Relaxed structures: Fd-3m LaRh2(111) on P-4m2 HgCdTe2(001) [zincblende (100)]

5 cells of LaRh2(111) on 6 of HgCdTe2(001), with [1-21] along [010]; the film is strained by +2.5% and −1.3% in the plane and −0.4% along its normal. The learned potential PET-MAD placed the film on the substrate, for up to three pairs of terminations. DFT then relaxed up to 6 Å on each side of the interface, with the rest of the substrate held and the rest of the film rigid, and the same atoms of each slab alone.

The interface (24 Cd, 24 Hg, 30 La, 60 Rh and 48 Te atoms), relaxed in r2SCAN+rVV10:
186
Lattice="0 9.2178 0 -13.8267 -4.6089 0 0 0 51.2" pbc="T T F"
Hg -9.217 0.001 6.765
Hg 0.001 0.001 6.765
Hg -4.608 4.61 6.765
Te -9.216 -2.633 6.873
Te -13.825 1.976 6.873
Te -4.607 1.976 6.873
Te -9.22 2.632 6.883
Te -0.002 2.632 6.883
Te -4.611 7.241 6.883
Cd -11.518 -2.312 8.574
Cd -11.524 2.296 8.576
Cd -6.909 2.296 8.574
Cd -2.306 2.296 8.576
Cd -6.915 6.905 8.576
Cd -2.3 6.905 8.574
Te -11.511 -0.008 10.209
Te -6.926 -0.008 10.208
Te -2.294 -0.008 10.209
Te -11.534 4.601 10.208
Te -6.902 4.601 10.209
Te -2.317 4.601 10.208
Hg -9.218 0 11.855
Hg -4.609 0 11.855
Hg 0 0 11.855
Hg -9.218 4.609 11.855
Hg -4.609 4.609 11.855
Hg 0 4.609 11.855
Te -9.218 -2.304 13.501
Te -9.218 2.304 13.501
Te -4.609 2.304 13.501
Te 0 2.304 13.501
Te -4.609 6.913 13.501
Te 0 6.913 13.501
Cd -11.522 -2.304 15.133
Cd -6.913 -2.305 15.133
Cd -11.522 2.304 15.133
Cd -6.913 2.304 15.133
Cd -2.304 2.304 15.133
Cd -2.304 6.913 15.133
Te -11.522 0 16.765
Te -6.913 0 16.765
Te -2.304 0 16.765
Te -11.522 4.609 16.765
Te -6.913 4.609 16.765
Te -2.304 4.609 16.765
Hg -9.218 0 18.411
Hg -4.609 0 18.411
Hg 0 0 18.411
Hg -9.218 4.609 18.411
Hg -4.609 4.609 18.411
Hg 0 4.609 18.411
Te -9.218 -2.304 20.056
Te -9.218 2.304 20.056
Te -4.609 2.304 20.056
Te 0 2.304 20.056
Te -4.609 6.913 20.056
Te 0 6.913 20.056
Cd -11.522 -2.304 21.688
Cd -6.913 -2.305 21.688
Cd -11.522 2.304 21.688
Cd -6.913 2.304 21.688
Cd -2.304 2.304 21.688
Cd -2.304 6.913 21.688
Te -11.522 0 23.32
Te -6.913 0 23.32
Te -2.304 0 23.32
Te -11.522 4.609 23.32
Te -6.913 4.609 23.32
Te -2.304 4.609 23.32
Hg -9.218 0 24.966
Hg -4.609 0 24.966
Hg 0 0 24.966
Hg -9.218 4.609 24.966
Hg -4.609 4.609 24.966
Hg 0 4.609 24.966
Te -13.821 -2.292 26.612
Te -9.262 -2.326 26.595
Te -9.273 2.316 26.588
Te -4.622 2.307 26.615
Te -4.663 6.895 26.636
Te -0.038 6.901 26.596
Cd -6.964 2.173 28.192
Cd -2.312 2.316 28.211
Cd -2.353 6.949 28.237
Cd -11.552 -2.254 28.287
Cd -11.586 2.318 28.251
Cd -7.001 6.706 28.27
Te -6.612 -0.136 29.771
Te -10.781 0.041 29.776
Te -1.992 0.039 29.927
Te -7.295 4.405 29.904
Te -12.203 4.624 29.935
Te -2.163 4.617 29.878
Hg -13.797 -1.598 31.844
Rh -0.228 0.213 31.955
Hg -11.089 3.044 32.017
Hg -3.388 7.735 31.961
La -10.607 -2.645 32.117
Rh -8.703 4.53 32.117
Rh -5.737 0.028 32.174
Rh -11.692 0.296 32.161
La -8.322 1.373 32.185
La -3.454 1.933 32.231
Rh -3.223 4.974 32.187
La -0.346 6.327 32.254
La -6.077 6.062 32.368
Rh -1.739 -0.555 34.1
Rh -12.777 4.075 34.149
Rh -7.239 -0.6 34.222
Rh -10.005 -0.531 34.175
Rh -1.746 4.034 34.153
Rh -8.609 6.329 34.226
Rh -12.806 -0.592 34.338
Rh -5.865 1.729 34.254
Rh -0.431 1.695 34.255
Rh -7.285 3.968 34.25
Rh -4.551 4.05 34.255
Rh -4.476 -0.54 34.37
Rh -11.441 1.718 34.413
Rh -10.044 4.079 34.355
Rh -3.098 6.317 34.426
La -11.444 -2.844 35.703
La -8.679 1.725 35.771
La -3.123 1.766 35.78
La -5.907 6.359 35.85
La -0.364 6.372 35.81
Rh -8.673 -1.302 36.397
Rh -5.925 3.306 36.436
Rh -0.434 3.295 36.434
Rh -11.478 3.337 36.459
Rh -3.068 7.968 36.459
La -11.444 0.202 37.017
La -5.912 0.268 36.997
La -0.348 0.273 36.952
La -3.129 4.842 37
La -8.67 4.864 36.99
Rh -12.819 -2.034 38.615
Rh -10.045 -2.042 38.623
Rh -7.288 -2.034 38.615
Rh -8.669 0.269 38.618
Rh -3.139 0.269 38.618
Rh -12.81 2.567 38.623
Rh -10.054 2.575 38.615
Rh -7.279 2.567 38.623
Rh -4.523 2.575 38.615
Rh -1.749 2.567 38.623
Rh -11.434 4.878 38.618
Rh -5.904 4.878 38.618
Rh -0.373 4.878 38.618
Rh -4.514 7.176 38.623
Rh -1.758 7.184 38.615
La -11.438 0.277 40.259
La -5.907 0.277 40.259
La -0.376 0.277 40.259
La -8.672 4.886 40.259
La -3.142 4.886 40.259
Rh -11.435 -2.768 40.87
Rh -8.67 1.841 40.87
Rh -3.139 1.841 40.87
Rh -5.905 6.45 40.87
Rh -0.374 6.45 40.87
La -8.671 -1.208 41.229
La -11.437 3.401 41.229
La -5.906 3.401 41.229
La -0.375 3.401 41.229
La -3.141 8.01 41.229
Rh -12.831 -3.53 42.989
Rh -11.444 -1.18 42.972
Rh -5.913 -1.18 42.972
Rh -12.783 1.104 42.982
Rh -10.065 1.079 42.989
Rh -7.253 1.104 42.982
Rh -4.535 1.079 42.989
Rh -1.722 1.104 42.982
Rh -8.678 3.429 42.972
Rh -3.148 3.429 42.972
Rh -10.018 5.713 42.982
Rh -7.3 5.688 42.989
Rh -4.487 5.713 42.982
Rh -1.769 5.688 42.989
Rh -0.382 8.037 42.972
La -8.665 -1.212 44.417
La -11.43 3.397 44.417
La -5.899 3.397 44.417
La -0.369 3.397 44.417
La -3.134 8.006 44.417

The strained slab of Fd-3m LaRh2(111) alone (30 La and 60 Rh atoms), relaxed in r2SCAN+rVV10:
90
Lattice="0 9.2178 0 -13.8267 -4.6089 0 0 0 25.6" pbc="T T F"
Rh -11.402 -0.066 6.655
Rh -0.366 -0.082 6.652
Rh -5.967 0.178 6.675
Rh -3.16 4.529 6.655
Rh -8.605 4.828 6.677
La -11.327 -2.583 6.907
La -3.241 2.04 6.898
La -0.368 6.676 6.902
La -8.575 1.728 7.024
La -6.054 6.386 7.004
Rh -4.524 -0.539 8.721
Rh -11.415 1.777 8.671
Rh -5.933 1.771 8.741
Rh -0.377 1.786 8.654
Rh -10.048 4.057 8.709
Rh -3.163 6.389 8.66
Rh -8.66 -2.84 8.757
Rh -7.301 -0.556 8.769
Rh -12.836 -0.526 8.768
Rh -10.016 -0.524 8.807
Rh -1.801 -0.511 8.766
Rh -12.775 4.099 8.779
Rh -7.278 4.058 8.764
Rh -4.562 4.084 8.794
Rh -1.736 4.092 8.781
La -11.443 -2.866 10.347
La -3.12 1.746 10.34
La -0.367 6.365 10.333
La -8.676 1.768 10.409
La -5.877 6.372 10.398
Rh -8.659 -1.298 10.936
Rh -11.416 3.289 10.901
Rh -5.903 3.308 10.93
Rh -0.365 3.282 10.909
Rh -3.139 7.897 10.899
La -11.44 0.245 11.443
La -0.364 0.241 11.438
La -5.88 0.258 11.441
La -8.664 4.869 11.442
La -3.109 4.854 11.441
Rh -10.034 -2.056 13.114
Rh -12.808 -2.049 13.106
Rh -7.278 -2.049 13.106
Rh -8.659 0.254 13.109
Rh -3.128 0.254 13.109
Rh -12.8 2.553 13.114
Rh -10.043 2.56 13.106
Rh -7.269 2.553 13.114
Rh -4.512 2.56 13.106
Rh -1.738 2.553 13.114
Rh -11.424 4.863 13.109
Rh -5.893 4.863 13.109
Rh -0.362 4.863 13.109
Rh -4.504 7.161 13.114
Rh -1.747 7.169 13.106
La -11.427 0.263 14.75
La -5.896 0.263 14.75
La -0.365 0.263 14.75
La -8.662 4.872 14.75
La -3.131 4.872 14.75
Rh -11.425 -2.783 15.361
Rh -8.659 1.826 15.361
Rh -3.129 1.826 15.361
Rh -5.894 6.435 15.361
Rh -0.363 6.435 15.361
La -8.661 -1.222 15.72
La -11.426 3.387 15.72
La -5.895 3.387 15.72
La -0.365 3.386 15.72
La -3.13 7.995 15.72
Rh -12.82 -3.545 17.48
Rh -11.433 -1.195 17.463
Rh -5.903 -1.195 17.463
Rh -12.773 1.089 17.473
Rh -10.055 1.064 17.48
Rh -7.242 1.09 17.473
Rh -4.524 1.064 17.48
Rh -1.711 1.089 17.473
Rh -8.668 3.414 17.463
Rh -3.137 3.414 17.463
Rh -10.007 5.698 17.473
Rh -7.289 5.673 17.48
Rh -4.477 5.698 17.473
Rh -1.758 5.673 17.48
Rh -0.372 8.023 17.463
La -8.654 -1.226 18.908
La -11.419 3.382 18.908
La -5.889 3.382 18.908
La -0.358 3.382 18.908
La -3.123 7.991 18.908

The interface (24 Cd, 24 Hg, 30 La, 60 Rh and 48 Te atoms), relaxed in r2SCAN+rVV10:
186
Lattice="0 9.2178 0 -13.8267 -4.6089 0 0 0 51.2" pbc="T T F"
Hg -9.217 0.001 6.875
Hg 0.001 0.001 6.875
Hg -4.608 4.61 6.875
Te -9.216 -2.633 6.982
Te -13.825 1.976 6.982
Te -4.607 1.976 6.982
Te -9.22 2.632 6.993
Te -0.002 2.632 6.993
Te -4.611 7.241 6.993
Cd -11.518 -2.312 8.684
Cd -11.524 2.296 8.686
Cd -6.909 2.296 8.684
Cd -2.306 2.296 8.686
Cd -6.915 6.905 8.686
Cd -2.3 6.905 8.684
Te -11.511 -0.008 10.318
Te -6.926 -0.008 10.317
Te -2.294 -0.008 10.318
Te -11.534 4.601 10.317
Te -6.902 4.601 10.318
Te -2.317 4.601 10.317
Hg -9.218 0 11.965
Hg -4.609 0 11.965
Hg 0 0 11.965
Hg -9.218 4.609 11.965
Hg -4.609 4.609 11.965
Hg 0 4.609 11.965
Te -9.218 -2.304 13.611
Te -9.218 2.304 13.611
Te -4.609 2.304 13.611
Te 0 2.304 13.611
Te -4.609 6.913 13.611
Te 0 6.913 13.611
Cd -11.522 -2.304 15.243
Cd -6.913 -2.305 15.243
Cd -11.522 2.304 15.243
Cd -6.913 2.304 15.243
Cd -2.304 2.304 15.243
Cd -2.304 6.913 15.243
Te -11.522 0 16.875
Te -6.913 0 16.875
Te -2.304 0 16.875
Te -11.522 4.609 16.875
Te -6.913 4.609 16.875
Te -2.304 4.609 16.875
Hg -9.218 0 18.52
Hg -4.609 0 18.52
Hg 0 0 18.52
Hg -9.218 4.609 18.52
Hg -4.609 4.609 18.52
Hg 0 4.609 18.52
Te -9.218 -2.304 20.166
Te -9.218 2.304 20.166
Te -4.609 2.304 20.166
Te 0 2.304 20.166
Te -4.609 6.913 20.166
Te 0 6.913 20.166
Cd -11.522 -2.304 21.798
Cd -6.913 -2.305 21.798
Cd -11.522 2.304 21.798
Cd -6.913 2.304 21.798
Cd -2.304 2.304 21.798
Cd -2.304 6.913 21.798
Te -11.522 0 23.43
Te -6.913 0 23.43
Te -2.304 0 23.43
Te -11.522 4.609 23.43
Te -6.913 4.609 23.43
Te -2.304 4.609 23.43
Hg -9.218 0 25.076
Hg -4.609 0 25.076
Hg 0 0 25.076
Hg -9.218 4.609 25.076
Hg -4.609 4.609 25.076
Hg 0 4.609 25.076
Te -9.392 -2.288 26.701
Te -9.237 2.308 26.719
Te -4.429 2.322 26.702
Te 0.001 2.289 26.66
Te -4.579 6.915 26.719
Te -13.824 2.312 26.856
Cd -6.808 2.086 28.143
Cd -7.011 6.697 28.137
Cd -11.482 2.563 28.418
Cd -2.334 7.144 28.429
Cd -11.684 -1.79 28.496
Cd -2.133 2.828 28.505
Te -7.646 -0.16 29.809
Te -6.181 4.455 29.8
Te -2.998 0.286 29.9
Te -10.852 4.908 29.925
Hg -13.815 -1.332 30.406
Te -11.844 1.467 31.201
Te -2.043 6.048 31.224
Hg -5.652 1.276 31.345
Hg -8.168 5.852 31.35
La -0.025 8.838 31.437
La -8.802 2.596 31.695
La -5.064 7.235 31.717
La -10.887 -1.591 31.851
La -2.901 2.972 31.862
Rh -13.789 -1.747 33.234
Rh -11.15 2.916 33.379
Rh -2.624 7.53 33.395
Rh -8.307 -1.727 33.513
Rh -5.459 2.884 33.519
Rh -12.386 -3.935 33.631
Rh -12.419 0.452 33.595
Rh -4.142 0.483 33.598
Rh -9.661 0.601 33.624
Rh -1.386 0.678 33.625
Rh -9.632 5.093 33.598
Rh -1.344 5.06 33.6
Rh -4.107 5.214 33.608
Rh -6.913 0.548 33.661
Rh -6.851 5.166 33.66
La -13.793 2.771 34.923
La -5.524 -1.765 35.135
La -8.228 2.846 35.118
La -11.024 -1.797 35.208
La -2.733 2.824 35.209
Rh -13.787 -0.334 35.689
Rh -8.286 -0.258 35.719
Rh -2.74 -0.314 35.69
Rh -11.02 4.286 35.687
Rh -5.463 4.362 35.716
La -11.047 1.329 36.236
La -5.495 1.296 36.249
La -8.254 5.898 36.248
La -2.698 5.94 36.233
La -13.788 -3.383 36.279
Rh -11.021 -3.324 37.875
Rh -12.405 -1.018 37.871
Rh -9.631 -1.026 37.88
Rh -6.874 -1.018 37.871
Rh -4.1 -1.026 37.88
Rh -13.786 1.285 37.875
Rh -8.255 1.285 37.875
Rh -2.724 1.285 37.875
Rh -12.396 3.583 37.88
Rh -9.64 3.591 37.871
Rh -6.866 3.583 37.88
Rh -4.109 3.591 37.871
Rh -1.335 3.583 37.88
Rh -5.49 5.894 37.875
Rh -1.344 8.2 37.871
La -13.792 -3.323 39.549
La -11.027 1.286 39.549
La -5.496 1.286 39.549
La -8.261 5.895 39.549
La -2.731 5.895 39.549
Rh -11.023 -1.756 40.067
Rh -5.492 -1.756 40.067
Rh -13.788 2.853 40.067
Rh -8.258 2.853 40.067
Rh -2.727 2.853 40.067
La -13.792 -0.207 40.665
La -8.261 -0.207 40.665
La -2.73 -0.207 40.665
La -11.026 4.402 40.665
La -5.496 4.402 40.665
Rh -12.375 -2.498 42.261
Rh -9.672 -2.497 42.264
Rh -11.022 -0.197 42.265
Rh -5.492 -0.197 42.265
Rh -12.437 2.112 42.264
Rh -9.61 2.111 42.261
Rh -6.907 2.112 42.264
Rh -4.079 2.111 42.261
Rh -1.376 2.112 42.264
Rh -13.788 4.412 42.265
Rh -8.257 4.412 42.265
Rh -2.726 4.412 42.265
Rh -6.844 6.72 42.261
Rh -4.141 6.721 42.264
Rh -1.314 6.72 42.261
La -13.793 -0.202 44.053
La -8.262 -0.202 44.053
La -2.732 -0.202 44.053
La -11.028 4.407 44.053
La -5.497 4.407 44.053
Rh -13.785 -3.19 44.288
Rh -11.02 1.419 44.288
Rh -5.489 1.419 44.288
Rh -8.254 6.028 44.288
Rh -2.724 6.028 44.288

The strained slab of Fd-3m LaRh2(111) alone (30 La and 60 Rh atoms), relaxed in r2SCAN+rVV10:
90
Lattice="0 9.2178 0 -13.8267 -4.6089 0 0 0 25.6" pbc="T T F"
La -11.649 -1.65 6.709
La -6.14 -1.622 6.697
La -8.882 2.973 6.699
La -3.432 2.951 6.699
La -0.653 7.555 6.703
Rh -12.489 0.514 8.121
Rh -6.961 0.49 8.1
Rh -1.425 0.516 8.123
Rh -0.134 2.808 8.145
Rh -9.728 5.112 8.112
Rh -4.197 5.115 8.115
Rh -2.912 7.418 8.143
Rh -12.514 -4.069 8.226
Rh -8.467 -1.807 8.163
Rh -9.75 0.55 8.225
Rh -4.22 0.55 8.224
Rh -11.209 2.806 8.152
Rh -5.699 2.807 8.151
Rh -1.457 5.144 8.225
Rh -6.989 5.166 8.227
La -11.037 -1.812 9.879
La -5.5 -1.809 9.872
La -13.795 2.801 9.867
La -8.269 2.796 9.875
La -2.732 2.804 9.863
Rh -13.8 -0.251 10.309
Rh -8.272 -0.255 10.308
Rh -2.738 -0.25 10.309
Rh -11.035 4.355 10.309
Rh -5.506 4.357 10.309
La -13.79 -3.316 10.907
La -11.023 1.294 10.905
La -5.486 1.297 10.903
La -8.256 5.904 10.904
La -2.722 5.904 10.904
Rh -11.021 -3.304 12.503
Rh -12.406 -0.998 12.5
Rh -9.632 -1.006 12.508
Rh -6.875 -0.998 12.5
Rh -4.101 -1.006 12.508
Rh -13.787 1.305 12.503
Rh -8.256 1.305 12.503
Rh -2.725 1.305 12.503
Rh -12.397 3.603 12.508
Rh -9.64 3.611 12.5
Rh -6.866 3.603 12.508
Rh -4.11 3.611 12.5
Rh -1.336 3.603 12.508
Rh -5.491 5.914 12.503
Rh -1.344 8.22 12.5
La -13.793 -3.303 14.177
La -11.027 1.306 14.177
La -5.497 1.306 14.177
La -8.262 5.915 14.177
La -2.731 5.915 14.177
Rh -11.024 -1.736 14.696
Rh -5.493 -1.736 14.696
Rh -13.789 2.873 14.696
Rh -8.258 2.873 14.696
Rh -2.728 2.873 14.696
La -13.792 -0.187 15.294
La -8.262 -0.187 15.294
La -2.731 -0.187 15.294
La -11.027 4.422 15.294
La -5.496 4.422 15.294
Rh -12.376 -2.478 16.889
Rh -9.673 -2.477 16.892
Rh -11.023 -0.177 16.894
Rh -5.492 -0.177 16.894
Rh -12.438 2.132 16.892
Rh -9.61 2.131 16.889
Rh -6.907 2.132 16.892
Rh -4.08 2.131 16.889
Rh -1.377 2.132 16.892
Rh -13.788 4.432 16.894
Rh -8.258 4.432 16.894
Rh -2.727 4.432 16.894
Rh -6.845 6.74 16.889
Rh -4.142 6.741 16.892
Rh -1.314 6.74 16.889
La -13.794 -0.181 18.682
La -8.263 -0.182 18.682
La -2.732 -0.182 18.682
La -11.028 4.427 18.682
La -5.498 4.427 18.682
Rh -13.786 -3.17 18.916
Rh -11.02 1.439 18.916
Rh -5.49 1.439 18.916
Rh -8.255 6.048 18.916
Rh -2.724 6.048 18.916
